Relaxed point defects in PdSeO3 (C2/m)

Each is one defect in a periodic cell, named by the atoms that it adds and removes. Nearby atoms may have rearranged, and its site needn't be the most stable one. Unless it was free, the lattice is the bulk crystal's, which may come from another functional.

One interstitial H atom (HO30Pd10Se10, charge +1), loosely relaxed in r2SCAN+rVV10:
51
Lattice="-6.4822 -3.5408 6.2665 -6.6813 -3.5408 -6.1984 3.1913 -7.0816 -6.2495" pbc="T T T"
O -2.529 -9.331 -10.585
H -4.932 -8.381 -9.08
Se -6.756 -10.636 -8.45
O -4.323 -8.331 -8.245
O -7.687 -11.958 -7.984
O -1.026 -9.328 -8.038
O -5.463 -10.683 -7.174
O -2.276 -7.133 -7.093
Pd -4.999 -8.897 -6.346
Pd -5.003 -5.323 -6.275
Pd -1.789 -8.909 -6.24
Pd -1.711 -5.383 -6.203
Pd -8.33 -12.397 -6.142
Pd -8.309 -8.836 -6.119
O -4.54 -7.12 -5.501
O -7.825 -10.62 -5.299
O 2.019 -7.091 -5.276
O -5.605 -9.35 -4.504
O -5.743 -4.997 -4.451
O -2.542 -8.486 -4.426
O -2.517 -5.768 -4.409
O -9.086 -8.411 -4.313
O 0.899 -4.773 -4.203
Se -3.472 -7.125 -4.054
Se -6.565 -10.665 -4.025
Se -6.607 -3.637 -3.932
Se -9.687 -10.448 -2.281
Se -3.33 -10.596 -2.143
Se -6.468 -7.187 -2.142
Se -3.26 -3.597 -2.147
O -10.669 -9.173 -1.85
O -7.43 -5.828 -1.842
O -4.263 -9.27 -1.662
O -7.389 -8.553 -1.734
O -0.859 -5.682 -1.741
O -4.151 -4.973 -1.722
O -0.908 -1.366 -1.744
O -11.999 -7.072 -0.754
O -2.134 -3.535 -0.753
O -5.411 -7.112 -0.698
Pd -8.202 -5.379 -0.049
Pd -4.961 -5.321 0.083
Pd -1.674 -1.753 0.073
Pd -4.913 -8.845 0.186
O -7.705 -7.148 0.854
O -4.491 -3.552 0.881
O -8.949 -4.994 1.77
O -5.81 -5.634 1.893
O -2.469 -2.139 1.867
Se -6.697 -7 2.308
Se -3.352 -3.514 2.277

One interstitial H atom (HO30Pd10Se10, charge -1), loosely relaxed in r2SCAN+rVV10:
51
Lattice="-6.4822 -3.5408 6.2665 -6.6813 -3.5408 -6.1984 3.1913 -7.0816 -6.2495" pbc="T T T"
O -2.51 -9.307 -10.581
Se -3.326 -7.161 -8.423
O -0.948 -9.211 -7.968
O -3.997 -8.64 -8
O -5.758 -10.801 -7.409
O -2.165 -7.027 -7.036
Pd -8.391 -12.412 -6.197
H -4.014 -10.693 -6.152
Pd -8.304 -8.844 -6.176
Pd -5.103 -5.365 -6.22
Pd -1.655 -8.759 -6.133
Pd -4.518 -9.225 -6.048
O -7.829 -10.625 -5.392
O -4.551 -7.094 -5.383
O 1.996 -7.035 -5.278
O -2.557 -5.55 -4.456
O -2.373 -8.244 -4.354
O -5.793 -4.923 -4.374
O -5.522 -9.545 -4.29
O -8.984 -8.429 -4.317
O 0.844 -4.786 -4.294
Se -6.666 -10.749 -4.011
Se -3.435 -6.943 -4.036
Se -6.656 -3.55 -3.886
Se -0.321 -7.148 -2.394
Se -3.371 -10.56 -2.181
Se -6.394 -7.109 -2.168
Se -3.241 -3.498 -2.133
O -1.331 -8.436 -1.895
O -7.362 -5.753 -1.864
O -1.091 -5.715 -1.852
O -10.923 -9.468 -1.774
O -7.322 -8.465 -1.781
O -4.238 -9.195 -1.69
O -4.191 -4.835 -1.713
O -12.078 -7.117 -0.777
O -5.334 -7.025 -0.719
O -2.106 -3.497 -0.748
Pd -8.275 -5.35 -0.121
Pd -8.18 -8.797 0.02
Pd -4.923 -5.235 0.118
Pd -1.664 -1.711 0.084
Pd -4.908 -8.79 0.153
O -7.64 -7.03 0.802
O -4.42 -3.483 0.988
O -9.11 -5.096 1.716
O -5.733 -5.61 1.915
O -2.344 -2.163 1.925
Se -6.635 -6.992 2.286
Se -3.232 -3.547 2.329
O -7.526 -4.817 4.478

One interstitial H atom (HO30Pd10Se10, atomic moments summing to 1 μB), loosely relaxed in r2SCAN+rVV10:
51
Lattice="-6.4822 -3.5408 6.2665 -6.6813 -3.5408 -6.1984 3.1913 -7.0816 -6.2495" pbc="T T T"
O -2.499 -9.325 -10.587
Se -3.305 -7.146 -8.44
O -0.943 -9.199 -7.963
O -3.982 -8.643 -8.049
O -5.696 -10.771 -7.341
O -2.172 -7.035 -7.043
Pd -8.382 -12.413 -6.181
Pd -4.601 -9.264 -6.178
Pd -5.098 -5.38 -6.234
H -3.964 -10.724 -6.097
Pd -8.327 -8.832 -6.139
Pd -1.69 -8.77 -6.142
O -7.847 -10.62 -5.36
O -4.55 -7.128 -5.412
O 2.002 -7.033 -5.284
O -2.548 -5.581 -4.465
O -5.522 -9.546 -4.372
O -2.442 -8.291 -4.356
O -5.8 -4.954 -4.402
O -9.038 -8.414 -4.305
O 0.837 -4.782 -4.304
Se -6.659 -10.744 -4.014
Se -3.458 -6.955 -4.043
Se -6.646 -3.572 -3.904
Se -0.274 -7.107 -2.351
Se -3.36 -10.569 -2.17
Se -6.398 -7.105 -2.16
Se -3.242 -3.492 -2.12
O -1.232 -8.423 -1.862
O -7.36 -5.742 -1.853
O -10.895 -9.46 -1.78
O -7.326 -8.463 -1.771
O -1.031 -5.687 -1.798
O -4.217 -9.193 -1.69
O -4.198 -4.83 -1.715
O -12.056 -7.119 -0.771
O -5.331 -7.019 -0.72
O -2.12 -3.499 -0.723
Pd -8.246 -5.337 -0.102
Pd -8.19 -8.797 0.012
Pd -4.899 -8.786 0.149
Pd -4.94 -5.223 0.11
Pd -1.673 -1.708 0.091
O -7.65 -7.033 0.797
O -4.458 -3.469 0.978
O -9.116 -5.096 1.714
O -5.755 -5.6 1.905
O -2.38 -2.147 1.925
Se -6.638 -6.99 2.284
Se -3.274 -3.523 2.336
O -7.517 -4.822 4.492

One interstitial H atom (HO30Pd10Se10, charge +1), loosely relaxed in HSE06:
51
Lattice="-6.4822 -3.5408 6.2665 -6.6813 -3.5408 -6.1984 3.1913 -7.0816 -6.2495" pbc="T T T"
O -2.545 -9.351 -10.6
H -4.925 -8.35 -9.067
Se -6.739 -10.646 -8.412
O -4.327 -8.305 -8.24
O -7.671 -11.952 -7.962
O -5.483 -10.682 -7.146
O -2.266 -7.131 -7.096
Pd -5.015 -8.896 -6.347
Pd -5.011 -5.322 -6.271
Pd -1.777 -8.903 -6.241
Pd -1.715 -5.379 -6.204
Pd -8.33 -12.401 -6.138
Pd -8.313 -8.843 -6.127
O -4.547 -7.123 -5.517
O -7.821 -10.624 -5.319
O 2.028 -7.096 -5.299
O -5.634 -9.348 -4.525
O -2.551 -8.472 -4.454
O -5.759 -4.978 -4.468
O -2.536 -5.786 -4.437
O -9.094 -8.404 -4.338
O 0.899 -4.752 -4.208
Se -6.587 -10.655 -4.061
Se -3.484 -7.129 -4.094
Se -6.63 -3.638 -3.964
Se -9.692 -10.456 -2.254
Se -3.317 -10.594 -2.106
Se -6.458 -7.183 -2.105
Se -3.248 -3.597 -2.121
O -10.667 -9.196 -1.829
O -7.423 -5.846 -1.806
O -4.199 -2.259 -1.769
O -7.38 -8.533 -1.708
O -0.856 -5.709 -1.73
O -4.144 -4.952 -1.708
O -0.891 -1.353 -1.732
O -4.258 -9.288 -1.634
O -2.129 -3.541 -0.754
O -12.009 -7.073 -0.733
O -5.4 -7.112 -0.688
Pd -8.196 -5.375 -0.033
Pd -4.953 -5.317 0.079
Pd -1.67 -1.76 0.064
Pd -4.916 -8.846 0.192
O -7.701 -7.148 0.858
O -4.474 -3.549 0.865
O -8.955 -4.964 1.76
O -2.466 -2.167 1.842
O -5.801 -5.653 1.869
Se -3.356 -3.524 2.242
Se -6.692 -6.999 2.285

One interstitial H atom (HO30Pd10Se10, charge -1), loosely relaxed in HSE06:
51
Lattice="-6.4822 -3.5408 6.2665 -6.6813 -3.5408 -6.1984 3.1913 -7.0816 -6.2495" pbc="T T T"
O -2.539 -9.313 -10.589
Se -3.497 -10.621 -10.162
Se -3.317 -7.156 -8.368
O -0.901 -9.227 -7.945
O -3.977 -8.611 -7.934
O -5.748 -10.916 -7.471
O -2.158 -7.022 -7.018
Pd -8.423 -12.422 -6.195
H -4.06 -10.565 -6.158
Pd -8.291 -8.853 -6.179
Pd -5.11 -5.349 -6.196
Pd -1.641 -8.752 -6.148
Pd -4.525 -9.145 -5.968
O -7.845 -10.639 -5.416
O -4.579 -7.044 -5.316
O 1.997 -7.03 -5.294
O -2.579 -5.517 -4.481
O -2.349 -8.173 -4.387
O -5.824 -4.896 -4.382
O -5.601 -9.59 -4.271
O -8.974 -8.405 -4.343
O 0.836 -4.752 -4.321
Se -6.715 -10.803 -4.047
Se -3.414 -6.909 -4.035
Se -0.323 -7.195 -2.373
Se -3.363 -10.559 -2.156
Se -6.37 -7.138 -2.143
Se -3.2 -3.5 -2.105
O -1.357 -8.445 -1.877
O -7.352 -5.813 -1.869
O -1.053 -5.762 -1.822
O -10.877 -9.456 -1.713
O -4.231 -9.216 -1.668
O -7.284 -8.483 -1.745
O -4.155 -4.818 -1.697
O -12.094 -7.121 -0.767
O -5.327 -7.023 -0.711
O -2.07 -3.505 -0.747
Pd -8.32 -5.422 -0.166
Pd -8.171 -8.796 0.021
Pd -4.916 -5.226 0.1
Pd -1.648 -1.715 0.078
Pd -4.905 -8.783 0.153
O -7.645 -7.042 0.789
O -4.391 -3.473 0.956
O -9.163 -5.121 1.646
O -5.749 -5.611 1.87
O -2.332 -2.183 1.896
Se -6.645 -6.977 2.241
Se -3.228 -3.546 2.286
O -7.512 -4.802 4.49

One interstitial H atom (HO30Pd10Se10, atomic moments summing to 1 μB), loosely relaxed in HSE06:
51
Lattice="-6.4822 -3.5408 6.2665 -6.6813 -3.5408 -6.1984 3.1913 -7.0816 -6.2495" pbc="T T T"
O -2.557 -9.311 -10.608
H -4.815 -8.293 -9.136
Se -6.78 -10.673 -8.436
O -4.219 -8.251 -8.326
O -5.539 -10.802 -7.232
O -2.254 -7.133 -7.071
Pd -5.002 -8.925 -6.297
Pd -8.375 -12.374 -6.172
Pd -1.816 -8.914 -6.234
Pd -1.678 -5.396 -6.187
Pd -4.978 -5.278 -6.221
Pd -8.282 -8.841 -6.138
O -4.492 -7.023 -5.409
O -7.842 -10.625 -5.339
O 2.03 -7.084 -5.302
O -2.549 -8.461 -4.444
O -2.399 -5.781 -4.379
O -5.745 -4.923 -4.422
O -5.704 -9.441 -4.312
O -9.081 -8.383 -4.347
O 0.894 -4.753 -4.246
Se -6.659 -10.746 -4
Se -3.428 -7.082 -4.045
Se -6.639 -3.59 -3.949
Se -9.636 -10.39 -2.253
Se -3.323 -10.587 -2.126
Se -6.459 -7.221 -2.144
Se -3.247 -3.599 -2.119
O -10.642 -9.16 -1.786
O -1.136 -8.385 -1.82
O -7.444 -5.902 -1.848
O -4.224 -2.286 -1.761
O -7.371 -8.567 -1.716
O -0.835 -5.701 -1.731
O -4.128 -4.964 -1.702
O -0.9 -1.347 -1.746
O -4.264 -9.287 -1.648
O -2.121 -3.529 -0.758
O -12.031 -7.064 -0.746
O -5.41 -7.116 -0.716
Pd -8.249 -5.437 -0.077
Pd -4.961 -5.329 0.072
Pd -1.664 -1.748 0.056
Pd -4.918 -8.841 0.17
O -7.688 -7.159 0.848
O -4.486 -3.56 0.866
O -9.013 -5.032 1.725
O -2.474 -2.154 1.826
O -5.804 -5.656 1.864
Se -3.355 -3.516 2.232
Se -6.692 -7.008 2.274

One interstitial Mg atom (MgO30Pd10Se10, charge +2), loosely relaxed in r2SCAN+rVV10:
51
Lattice="-6.4822 -3.5408 6.2665 -6.6813 -3.5408 -6.1984 3.1913 -7.0816 -6.2495" pbc="T T T"
O -2.501 -9.245 -10.58
Se -6.784 -10.528 -8.463
Se -3.422 -7.062 -8.514
O -4.358 -8.421 -8.13
O -5.494 -10.656 -7.193
O -2.235 -7.155 -7.156
Pd -5.041 -8.877 -6.325
Pd -1.798 -8.905 -6.28
Pd -1.742 -5.427 -6.277
Pd -5.007 -5.302 -6.19
Pd -8.304 -12.321 -6.128
Pd -8.28 -8.773 -6.065
O -4.6 -7.112 -5.434
O -7.717 -10.564 -5.278
O 2.018 -7.019 -5.252
Mg -3.569 -10.643 -4.738
O -2.73 -8.648 -4.475
O -5.442 -9.434 -4.396
O -2.402 -5.952 -4.434
O -5.732 -4.899 -4.369
O -9.103 -8.358 -4.284
O 0.753 -4.717 -4.331
Se -3.5 -7.161 -4.029
Se -6.584 -10.653 -3.944
Se -6.607 -3.525 -3.895
Se -6.576 -7.164 -2.209
Se -3.209 -3.593 -2.108
Se -3.304 -10.606 -1.99
O -7.62 -5.863 -1.895
O -10.787 -9.239 -1.767
O -7.426 -8.569 -1.808
O -1.056 -8.306 -1.8
O -4.17 -2.233 -1.808
O -0.86 -5.58 -1.695
O -4.101 -4.98 -1.724
O -4.223 -9.246 -1.63
O -0.888 -1.368 -1.608
O -5.498 -7.086 -0.776
O -11.928 -7.03 -0.688
O -2.217 -3.497 -0.616
Pd -8.318 -5.384 -0.097
Pd -4.998 -5.328 0.026
Pd -4.98 -8.796 0.156
Pd -1.711 -1.712 0.172
O -7.877 -7.145 0.804
O -4.675 -3.569 0.937
O -6.006 -5.553 1.786
O -8.759 -4.871 1.831
O -2.628 -2.082 1.904
Se -6.82 -7.024 2.24
Se -3.379 -3.508 2.358

One interstitial Mg atom (MgO30Pd10Se10), loosely relaxed in r2SCAN+rVV10:
51
Lattice="-6.4822 -3.5408 6.2665 -6.6813 -3.5408 -6.1984 3.1913 -7.0816 -6.2495" pbc="T T T"
Se -3.369 -10.562 -10.162
Se -3.4 -7.047 -8.581
Se -6.777 -10.483 -8.523
O -4.383 -8.371 -8.234
O -5.544 -10.646 -7.231
O -2.234 -7.195 -7.195
Pd -5.022 -8.835 -6.366
Pd -1.833 -8.952 -6.316
Pd -1.68 -5.493 -6.276
Pd -8.276 -12.264 -6.199
Pd -4.911 -5.258 -6.205
Pd -8.223 -8.743 -6.092
O -4.494 -7.06 -5.427
O -7.686 -10.53 -5.294
O 2.048 -7.024 -5.269
Mg -3.624 -10.668 -4.829
O -2.713 -8.693 -4.471
O -8.974 -12.732 -4.358
O -5.399 -9.42 -4.375
O -2.214 -6.056 -4.386
O -5.643 -4.829 -4.37
O 0.835 -4.712 -4.353
O -9.056 -8.315 -4.297
Se -3.418 -7.18 -4.008
Se -6.534 -10.636 -3.934
Se -6.58 -7.211 -2.289
Se -3.191 -3.621 -2.147
O -7.657 -5.941 -2.009
O -7.428 -8.612 -1.871
O -1.124 -8.23 -1.899
O -4.201 -2.293 -1.878
O -10.771 -9.223 -1.822
O -0.881 -5.538 -1.756
O -4.222 -9.277 -1.681
O -4.052 -5.02 -1.743
O -0.832 -1.39 -1.629
O -5.496 -7.112 -0.832
O -11.906 -7 -0.731
O -2.215 -3.471 -0.65
Pd -8.334 -5.42 -0.152
Pd -4.991 -5.367 0.012
Pd -4.968 -8.808 0.116
Pd -1.694 -1.699 0.139
O -7.829 -7.196 0.798
O -4.662 -3.608 0.927
O -5.984 -5.574 1.777
O -8.678 -4.829 1.827
O -2.661 -2.049 1.845
Se -6.785 -7.053 2.227
Se -3.374 -3.49 2.334
Se -6.46 -3.536 4.212

One interstitial Mg atom (MgO30Pd10Se10, charge +1, atomic moments summing to 1 μB), loosely relaxed in r2SCAN+rVV10:
51
Lattice="-6.4822 -3.5408 6.2665 -6.6813 -3.5408 -6.1984 3.1913 -7.0816 -6.2495" pbc="T T T"
Se -3.376 -10.571 -10.165
Se -3.396 -7.049 -8.561
Se -6.774 -10.496 -8.505
O -4.367 -8.381 -8.205
O -5.526 -10.651 -7.223
O -2.214 -7.189 -7.195
Pd -5.034 -8.842 -6.361
Pd -1.815 -8.944 -6.319
Pd -1.69 -5.48 -6.29
Pd -8.281 -12.277 -6.178
Pd -4.93 -5.263 -6.2
Pd -8.236 -8.748 -6.094
O -4.522 -7.067 -5.436
O -7.695 -10.536 -5.297
O 2.05 -7.02 -5.275
Mg -3.615 -10.667 -4.806
O -2.722 -8.687 -4.498
O -8.974 -12.74 -4.353
O -5.419 -9.42 -4.388
O -2.266 -6.025 -4.42
O -5.656 -4.842 -4.376
O 0.816 -4.718 -4.366
O -9.055 -8.314 -4.304
Se -3.437 -7.177 -4.034
Se -6.551 -10.642 -3.95
Se -6.57 -7.201 -2.275
Se -3.188 -3.615 -2.143
O -7.64 -5.925 -1.985
O -7.406 -8.608 -1.852
O -1.1 -8.252 -1.868
O -4.196 -2.285 -1.862
O -10.743 -9.216 -1.794
O -4.211 -9.279 -1.677
O -0.862 -5.545 -1.742
O -4.045 -5.019 -1.744
O -0.818 -1.395 -1.626
O -5.483 -7.106 -0.833
O -11.896 -7.004 -0.717
O -2.21 -3.477 -0.646
Pd -8.332 -5.417 -0.152
Pd -4.985 -5.359 -0.004
Pd -4.958 -8.807 0.111
Pd -1.69 -1.7 0.138
O -7.842 -7.191 0.781
O -4.669 -3.6 0.908
O -5.994 -5.568 1.751
O -8.698 -4.838 1.812
O -2.662 -2.047 1.843
Se -6.79 -7.049 2.205
Se -3.374 -3.49 2.32
Se -6.45 -3.54 4.223

One interstitial Mg atom (MgO30Pd10Se10, charge +2), relaxed in HSE06:
51
Lattice="-6.4822 -3.5408 6.2665 -6.6813 -3.5408 -6.1984 3.1913 -7.0816 -6.2495" pbc="T T T"
O -2.509 -9.258 -10.604
Se -3.426 -10.603 -10.181
Se -3.416 -7.065 -8.482
Se -6.758 -10.527 -8.419
O -4.363 -8.402 -8.109
O -5.495 -10.656 -7.16
O -2.244 -7.159 -7.147
Pd -5.026 -8.882 -6.32
Pd -1.81 -8.909 -6.286
Pd -1.742 -5.433 -6.277
Pd -5.015 -5.303 -6.196
Pd -8.305 -12.319 -6.132
Pd -8.283 -8.775 -6.062
O -4.595 -7.115 -5.451
O -7.713 -10.565 -5.285
O 2.023 -7.016 -5.267
Mg -3.548 -10.638 -4.669
O -2.745 -8.642 -4.503
O -2.418 -5.973 -4.456
O -5.437 -9.462 -4.413
O -5.748 -4.882 -4.395
O 0.749 -4.685 -4.351
O -9.129 -8.343 -4.307
Se -3.51 -7.165 -4.065
Se -6.58 -10.66 -3.977
Se -6.567 -7.167 -2.179
Se -3.198 -3.593 -2.075
Se -3.306 -10.603 -1.957
O -7.607 -5.88 -1.874
O -10.777 -9.255 -1.751
O -7.418 -8.555 -1.787
O -1.033 -8.291 -1.779
O -4.163 -2.251 -1.785
O -0.844 -5.597 -1.67
O -4.093 -4.963 -1.701
O -4.217 -9.256 -1.614
O -0.88 -1.352 -1.594
O -5.492 -7.081 -0.774
O -11.949 -7.027 -0.684
O -2.201 -3.498 -0.619
Pd -8.297 -5.382 -0.094
Pd -5.009 -5.323 0.022
Pd -4.979 -8.789 0.156
Pd -1.713 -1.711 0.172
O -7.863 -7.146 0.784
O -4.671 -3.568 0.932
O -6.028 -5.551 1.757
O -8.773 -4.869 1.809
O -2.643 -2.101 1.882
Se -6.83 -7.015 2.205
Se -3.407 -3.51 2.312

One interstitial Mg atom (MgO30Pd10Se10, charge +1, atomic moments summing to 1 μB), relaxed in HSE06:
51
Lattice="-6.4822 -3.5408 6.2665 -6.6813 -3.5408 -6.1984 3.1913 -7.0816 -6.2495" pbc="T T T"
O -2.506 -9.222 -10.603
Se -3.426 -10.554 -10.157
Se -6.808 -10.568 -8.452
Se -3.355 -7.027 -8.504
O -4.254 -8.383 -8.24
O -5.56 -10.783 -7.251
O -2.212 -7.169 -7.12
Pd -5.029 -8.895 -6.34
Pd -1.826 -8.916 -6.271
Pd -1.701 -5.463 -6.254
Pd -8.327 -12.301 -6.151
Pd -8.254 -8.771 -6.073
Pd -4.977 -5.261 -6.149
O -7.72 -10.558 -5.303
O -4.551 -7.024 -5.347
O 2.019 -6.998 -5.246
Mg -3.646 -10.582 -4.74
O -2.75 -8.636 -4.489
O -2.289 -5.995 -4.407
O -5.735 -4.828 -4.355
O -5.478 -9.513 -4.271
O -9.112 -8.323 -4.314
O 0.779 -4.64 -4.344
Se -6.615 -10.718 -3.953
Se -3.46 -7.13 -4.022
Se -6.557 -7.215 -2.2
Se -3.193 -3.596 -2.068
Se -3.304 -10.596 -1.968
O -7.623 -5.95 -1.923
O -7.39 -8.604 -1.786
O -1.17 -8.282 -1.83
O -4.173 -2.27 -1.778
O -10.751 -9.245 -1.712
O -0.838 -5.608 -1.679
O -4.07 -4.975 -1.686
O -4.224 -9.26 -1.6
O -0.882 -1.343 -1.591
O -5.494 -7.082 -0.782
O -11.961 -7.018 -0.685
O -2.184 -3.485 -0.623
Pd -8.354 -5.458 -0.148
Pd -5.024 -5.32 0.021
Pd -4.974 -8.774 0.165
Pd -1.71 -1.699 0.177
O -7.852 -7.173 0.79
O -4.679 -3.575 0.937
O -6.069 -5.518 1.738
O -8.792 -4.899 1.761
O -2.658 -2.087 1.878
Se -6.831 -6.997 2.205
Se -3.411 -3.507 2.304

One interstitial Mg atom (MgO30Pd10Se10), relaxed in HSE06:
51
Lattice="-6.4822 -3.5408 6.2665 -6.6813 -3.5408 -6.1984 3.1913 -7.0816 -6.2495" pbc="T T T"
Se -3.384 -10.551 -10.197
Se -6.763 -10.484 -8.483
Se -3.382 -7.031 -8.546
O -4.364 -8.339 -8.231
O -5.537 -10.645 -7.225
O -2.237 -7.198 -7.178
Pd -5.018 -8.828 -6.374
Pd -1.849 -8.96 -6.316
Pd -1.673 -5.503 -6.269
Pd -8.28 -12.264 -6.201
Pd -4.92 -5.248 -6.197
Pd -8.237 -8.746 -6.091
O -4.499 -7.04 -5.422
O -7.678 -10.532 -5.314
O 2.065 -7.023 -5.292
Mg -3.63 -10.667 -4.792
O -2.739 -8.683 -4.5
O -8.984 -12.741 -4.38
O -5.414 -9.438 -4.386
O -2.234 -6.07 -4.405
O -5.657 -4.804 -4.385
O 0.847 -4.685 -4.374
O -9.078 -8.299 -4.317
Se -6.542 -10.637 -3.965
Se -3.431 -7.175 -4.038
Se -6.559 -7.232 -2.258
Se -3.188 -3.619 -2.114
O -7.622 -5.972 -2.01
O -1.104 -8.218 -1.873
O -4.203 -2.315 -1.852
O -10.749 -9.222 -1.786
O -7.413 -8.612 -1.841
O -4.218 -9.299 -1.669
O -0.87 -5.554 -1.728
O -4.051 -5.002 -1.722
O -0.817 -1.382 -1.61
O -5.489 -7.113 -0.822
O -11.92 -6.997 -0.736
O -2.204 -3.472 -0.651
Pd -8.312 -5.422 -0.164
Pd -5.004 -5.363 0.009
Pd -4.958 -8.806 0.112
Pd -1.694 -1.702 0.141
O -7.815 -7.214 0.797
O -4.659 -3.612 0.932
O -6.009 -5.58 1.747
O -8.701 -4.817 1.807
O -2.672 -2.069 1.825
Se -6.786 -7.058 2.195
Se -3.4 -3.494 2.291
Se -6.461 -3.54 4.237

One interstitial C atom (CO30Pd10Se10, charge +2), loosely relaxed in r2SCAN+rVV10:
51
Lattice="-6.4822 -3.5408 6.2665 -6.6813 -3.5408 -6.1984 3.1913 -7.0816 -6.2495" pbc="T T T"
Se -3.429 -10.514 -10.156
Se -3.552 -7.042 -8.496
Se -6.594 -10.605 -8.412
O -4.516 -8.346 -8.029
O -7.543 -11.914 -7.929
O -2.258 -7.235 -7.245
O -5.473 -10.567 -7.034
Pd -1.869 -8.974 -6.295
Pd -5.062 -8.792 -6.172
Pd -8.179 -8.691 -6.222
Pd -8.229 -12.264 -6.066
Pd -4.929 -5.217 -6.08
O 2.114 -7.019 -5.351
O -7.748 -10.453 -5.281
O -4.554 -7.043 -5.306
O -2.323 -5.863 -4.557
O -2.557 -8.559 -4.447
O -8.893 -8.214 -4.416
O 0.819 -4.839 -4.37
O -9.096 -12.623 -4.302
O -5.672 -9.276 -4.273
O -5.599 -4.738 -4.252
Se -3.329 -7.136 -3.999
Se -0.598 -4.072 -3.99
Se -6.805 -10.395 -3.841
Se -6.513 -7.24 -2.339
O -7.785 -6.164 -2.164
Se -3.324 -3.69 -2.141
O -7.234 -8.763 -1.954
O -0.828 -5.658 -1.862
O -4.392 -2.423 -1.847
O -10.756 -9.162 -1.678
O -4.077 -9.214 -1.665
O -3.995 -5.143 -1.563
O -0.559 -1.345 -1.609
O -2.07 -3.431 -0.878
O -5.627 -7.089 -0.771
O -11.802 -6.952 -0.59
Pd -8.148 -9.069 -0.174
Pd -7.985 -5.366 -0.217
Pd -1.616 -1.673 0.034
Pd -4.936 -8.821 0.071
Pd -5.136 -5.291 0.063
O -7.829 -7.304 0.757
O -4.485 -3.596 0.829
C -7.594 -4.962 1.564
O -2.662 -1.965 1.71
O -6.358 -5.282 1.805
Se -3.301 -3.439 2.207
O -8.469 -4.873 2.468
Se -6.26 -3.46 4.221

One interstitial C atom (CO30Pd10Se10, charge +4), loosely relaxed in r2SCAN+rVV10:
51
Lattice="-6.4822 -3.5408 6.2665 -6.6813 -3.5408 -6.1984 3.1913 -7.0816 -6.2495" pbc="T T T"
O -2.677 -9.283 -10.436
Se -6.617 -10.732 -8.428
Se -3.598 -7.247 -8.353
O -0.947 -9.247 -7.998
O -7.752 -12.051 -7.853
O -4.493 -8.6 -7.854
O -2.336 -7.184 -7.075
O -5.683 -10.749 -6.948
Pd -1.797 -5.395 -6.328
Pd -1.754 -8.901 -6.197
Pd -5.09 -5.366 -6.16
Pd -5.229 -8.935 -6.051
Pd -8.32 -12.396 -5.903
O 2.219 -7.166 -5.611
O -7.863 -10.556 -5.306
O -4.713 -7.152 -5.328
O 0.79 -5.176 -4.614
O -8.96 -8.521 -4.535
O -2.586 -5.731 -4.53
O -2.559 -8.469 -4.392
O -5.747 -4.925 -4.319
O -5.987 -9.195 -4.173
Se -3.47 -7.062 -4.017
Se -6.778 -3.631 -3.987
Se -7.387 -9.983 -3.737
Se -2.404 -9.899 -2.232
Se -6.504 -7.084 -2.198
Se -3.409 -3.607 -2.249
O -0.865 -5.828 -2.004
O -3.858 -9.167 -1.893
O -7.391 -8.532 -1.852
O -7.571 -5.825 -1.798
O -10.933 -9.376 -1.715
O -4.276 -4.941 -1.733
O -2.046 -3.589 -1.01
O -5.418 -7.13 -0.796
O -11.807 -7.036 -0.644
Pd -1.6 -5.346 -0.194
Pd -4.803 -8.928 -0.103
Pd -1.589 -1.845 -0.114
Pd -8.179 -5.435 0.022
Pd -4.935 -5.384 0.085
O -7.738 -7.206 0.802
O -4.391 -3.591 0.914
O -2.231 -2.234 1.724
O -5.655 -5.932 1.867
O -8.593 -4.859 2.051
Se -6.547 -7.35 2.158
Se -3.153 -3.572 2.171
C -8.042 -4.856 3.079
O -7.535 -4.789 4.122

One interstitial C atom (CO30Pd10Se10), loosely relaxed in r2SCAN+rVV10:
51
Lattice="-6.4822 -3.5408 6.2665 -6.6813 -3.5408 -6.1984 3.1913 -7.0816 -6.2495" pbc="T T T"
O -2.751 -9.252 -10.594
Se -3.623 -10.645 -10.187
Se -6.629 -10.665 -8.403
Se -3.514 -6.92 -8.436
O -4.538 -8.218 -8.089
O -1.031 -9.303 -7.988
O -7.45 -12.043 -7.876
O -5.297 -10.609 -7.162
O -2.291 -7.062 -7.109
Pd -4.858 -8.854 -6.26
Pd -1.802 -8.836 -6.217
Pd -8.372 -12.368 -6.108
Pd -8.353 -8.877 -6.145
Pd -5.058 -5.274 -6.096
O 1.973 -7.128 -5.418
O -7.887 -10.622 -5.292
O -4.55 -7.073 -5.311
O 0.8 -4.998 -4.452
O -5.266 -9.531 -4.433
O -2.413 -8.347 -4.362
O -2.515 -5.621 -4.418
O -9.145 -8.405 -4.349
O -5.84 -4.904 -4.296
C -5.695 -10.672 -4.198
Se -3.367 -7.01 -3.96
Se -7.518 -10.673 -3.537
Se -6.43 -7.18 -2.24
Se -3.273 -3.547 -2.193
O -7.392 -5.821 -1.939
O -4.146 -9.299 -1.813
O -4.177 -4.921 -1.808
O -7.336 -8.514 -1.737
O -0.867 -5.787 -1.746
O -10.761 -9.054 -1.648
O -5.294 -7.104 -0.846
O -2.107 -3.573 -0.837
O -12.035 -7.064 -0.651
Pd -7.926 -5.287 -0.103
Pd -4.905 -8.895 0.001
Pd -8.197 -8.842 0.029
Pd -4.884 -5.337 0.025
Pd -1.651 -1.8 -0.012
O -7.625 -7.072 0.819
O -4.538 -3.53 0.872
O -8.509 -4.727 1.709
O -2.45 -2.151 1.794
O -5.54 -5.825 1.873
Se -6.539 -7.147 2.24
Se -3.373 -3.491 2.244
Se -6.381 -3.574 4.095
O -7.309 -4.945 4.46
